Relaxed surfaces of AlInAs2 (I-42d)

Miller indices refer to the conventional cell with roughly a = 5.8 Å, c = 11.7 Å. A slab's termination, or an adsorbate's site, needn't be the most stable one. Unless it was free, the lattice is the bulk crystal's, which may come from another functional.

A (110) slab (6 Al, 12 As and 6 In atoms), relaxed in r2SCAN+rVV10:
24
Lattice="7.169 0 0 -2.3605 6.7692 0 0 0 24.9356" pbc="T T F"
As -1.28 5.865 6.923
As 3.577 2.697 7.124
In 3.313 0.169 7.724
Al 5.729 3.606 7.762
Al 2.508 3.321 9.248
In -2.276 6.697 9.24
As 0.156 2.565 9.255
As 2.451 5.767 9.509
As 3.596 2.396 11.28
In -1.107 3.324 11.47
As -1.035 5.963 11.48
Al 1.31 6.711 11.484
In 2.478 3.324 13.466
As 2.55 5.963 13.456
Al -2.275 6.711 13.452
As 0.011 2.396 13.655
As -1.134 5.767 15.427
As 3.74 2.565 15.68
Al -1.077 3.321 15.688
In 1.308 6.697 15.695
In 6.897 0.169 17.211
Al 2.145 3.606 17.173
As -0.007 2.697 17.811
As 2.304 5.865 18.012

A (102) slab (10 Al, 20 As and 10 In atoms), relaxed in r2SCAN+rVV10:
40
Lattice="5.8712 0 0 0 16.5686 0 0 0 22.8404" pbc="T T F"
As 1.43 4.313 6.93
As 1.25 0.004 7.044
As 1.551 8.295 7.036
As 1.352 12.271 7.154
In 2.622 2.123 7.677
Al 2.619 6.255 7.743
In 2.625 14.466 7.728
Al 2.621 10.32 7.793
Al 0.148 0.001 9.247
In 0.158 4.16 9.265
In 0.145 8.285 9.288
As 4.518 10.45 9.275
Al 0.134 12.409 9.281
As 4.692 14.492 9.318
As 4.555 1.977 9.426
As 4.388 6.219 9.388
As 1.551 0.112 11.294
Al 3.062 2.067 11.386
As 1.718 4.133 11.42
As 1.39 12.417 11.42
In 3.039 14.496 11.386
Al 3.062 6.198 11.454
As 1.551 8.154 11.547
In 3.039 10.338 11.455
As 4.555 6.289 13.415
As 4.388 2.046 13.452
As 4.692 10.342 13.523
In 0.158 4.106 13.576
Al 0.148 8.265 13.593
Al 0.134 12.425 13.56
As 4.518 14.384 13.565
In 0.145 16.549 13.553
Al 2.621 14.514 15.048
Al 2.619 2.01 15.098
In 2.625 10.368 15.112
In 2.622 6.142 15.163
As 1.352 12.563 15.686
As 1.25 8.262 15.797
As 1.551 16.539 15.805
As 1.43 3.952 15.91

A (101) slab (12 Al, 24 As and 12 In atoms), relaxed in r2SCAN+rVV10:
48
Lattice="5.8712 0 0 0 13.0807 0 0 0 30.0798" pbc="T T F"
As 2.129 10.593 7.483
In 4.716 1.76 8.115
As 1.423 5.823 8.294
In 2.69 8.148 8.353
As 4.033 11.996 8.489
Al 0.166 10.593 9.146
Al 2.697 4.024 9.368
As 1.515 1.86 9.578
As 4.817 8.514 9.809
Al 0.154 6.448 10.324
Al 2.886 13.009 10.462
As 4.503 4.578 10.909
As 1.422 11.204 11.151
In 0.097 2.521 11.728
In 3.042 9.184 11.741
As 1.413 7.158 12.34
As 4.272 0.624 12.4
In 3.023 5.196 13.019
In 5.86 11.77 13.223
As 1.531 3.176 13.842
As 4.427 9.693 13.911
Al 0.068 7.806 14.312
Al 2.993 1.289 14.388
As 4.642 5.824 14.975
As 1.706 12.407 15.105
Al 0.058 3.862 15.691
Al 3.004 10.426 15.768
As 4.466 1.975 16.237
As 1.492 8.539 16.169
In 2.924 6.462 16.856
In 0.087 13.035 17.06
As 1.337 4.527 17.68
As 4.349 11.074 17.739
In 0.106 9.047 18.338
In 3.033 2.63 18.352
As 4.357 7.028 18.929
As 1.567 0.573 19.171
Al 5.821 5.223 19.617
Al 3.089 11.784 19.756
As 1.882 9.717 20.271
As 4.45 3.291 20.502
Al 5.633 1.126 20.712
Al 3.102 7.638 20.933
As 1.098 6.236 21.59
In 5.626 10.083 21.727
As 4.359 12.409 21.786
In 1.78 3.391 21.965
As 5.064 7.638 22.596

A (211) slab (8 Al, 16 As and 8 In atoms), relaxed in r2SCAN+rVV10 with the first 13 atoms held:
32
Lattice="7.169 0 0 -0.0437 10.9697 0 0 0 24.334" pbc="T T F"
As 5.893 3.171 10.186
In 7.125 9.399 10.372
As 4.669 10.304 10.626
Al 5.945 5.48 11.013
As 3.614 6.223 11.199
Al 4.765 1.562 11.653
As 2.434 2.222 12.04
In 3.541 8.613 12.294
As 1.085 9.437 12.748
In 2.361 4.694 12.934
As 7.073 5.6 13.188
Al 1.18 0.776 13.575
As 6.019 1.518 13.761
As 3.221 7.922 7.368
In 5.407 6.587 7.705
As 2.003 4.037 7.827
In 4.543 3.942 8.074
As 0.999 10.925 8.489
Al 3.074 9.815 8.828
Al 2.33 6.224 8.976
As 0.055 6.951 9.532
In 1.236 2.306 9.641
Al 0.008 7.763 14.311
As 4.762 8.531 14.716
In 6.204 3.904 14.908
In 4.282 0.123 15.131
As 3.74 4.668 15.248
Al 3.144 6.942 15.636
As 1.949 0.856 15.981
Al 2.031 3.292 16.173
As 0.942 7.136 16.567
As 0.313 4.744 17.089
